Relaxed structures: R3m MoS2(0001) on R-3c Al2O3(0001)

7 cells of MoS2(0001) on 3 of Al2O3(0001), with [5-4-10] along [10-10]; the film is strained by −2.2% and −2.2% in the plane and +1.3% along its normal. The learned potential PET-MAD placed the film on the substrate, for up to three pairs of terminations. DFT then relaxed up to 6 Å on each side of the interface, with the rest of the substrate held and the rest of the film rigid, and the same atoms of each slab alone.

The strained slab of R3m MoS2(0001) alone (28 Mo and 56 S atoms), relaxed in r2SCAN+rVV10:
84
Lattice="0 8.2256 0 -7.1236 -4.1128 0 0 0 35.84" pbc="T T F"
S -6.404 -1.047 6.988
S -3.351 -0.46 6.988
S -0.298 0.128 6.988
S -5.386 1.891 6.988
S -2.333 2.478 6.988
S -4.369 4.829 6.988
S -1.316 5.416 6.988
Mo -4.707 -1.634 8.565
Mo -6.742 0.717 8.565
Mo -3.689 1.304 8.565
Mo -0.636 1.892 8.565
Mo -5.725 3.654 8.565
Mo -2.672 4.242 8.565
Mo -1.654 7.179 8.565
S -6.404 -1.047 10.141
S -3.351 -0.459 10.141
S -0.298 0.128 10.141
S -5.386 1.891 10.141
S -2.333 2.478 10.141
S -4.369 4.829 10.141
S -1.316 5.416 10.141
S -6.067 -2.804 13.205
S -5.049 0.134 13.205
S -1.997 0.722 13.205
S -7.085 2.484 13.205
S -4.032 3.072 13.205
S -0.979 3.659 13.205
S -3.014 6.01 13.205
Mo -6.406 -1.041 14.781
Mo -3.353 -0.453 14.781
Mo -0.3 0.134 14.781
Mo -5.389 1.897 14.781
Mo -2.336 2.484 14.781
Mo -4.371 4.835 14.781
Mo -1.318 5.422 14.781
S -6.067 -2.804 16.355
S -5.049 0.134 16.355
S -1.997 0.722 16.355
S -7.085 2.484 16.355
S -4.032 3.072 16.355
S -0.979 3.659 16.355
S -3.014 6.01 16.355
S -4.71 -1.628 19.488
S -6.745 0.722 19.488
S -3.693 1.309 19.488
S -0.64 1.897 19.488
S -5.728 3.659 19.488
S -2.675 4.247 19.488
S -1.657 7.185 19.488
Mo -6.067 -2.804 21.063
Mo -5.049 0.134 21.063
Mo -1.997 0.722 21.063
Mo -7.085 2.484 21.063
Mo -4.032 3.072 21.063
Mo -0.979 3.659 21.063
Mo -3.014 6.01 21.063
S -4.71 -1.628 22.637
S -6.745 0.722 22.637
S -3.693 1.309 22.637
S -0.64 1.897 22.637
S -5.728 3.659 22.637
S -2.675 4.247 22.637
S -1.657 7.185 22.637
S -6.404 -1.033 25.671
S -3.351 -0.445 25.671
S -0.298 0.142 25.671
S -5.387 1.905 25.671
S -2.334 2.493 25.671
S -4.369 4.843 25.671
S -1.316 5.43 25.671
Mo -4.707 -1.622 27.245
Mo -6.742 0.728 27.245
Mo -3.689 1.315 27.245
Mo -0.636 1.903 27.245
Mo -5.724 3.666 27.245
Mo -2.671 4.253 27.245
Mo -1.654 7.191 27.245
S -6.404 -1.033 28.819
S -3.351 -0.445 28.819
S -0.298 0.142 28.819
S -5.386 1.905 28.819
S -2.333 2.492 28.819
S -4.368 4.842 28.819
S -1.316 5.43 28.819
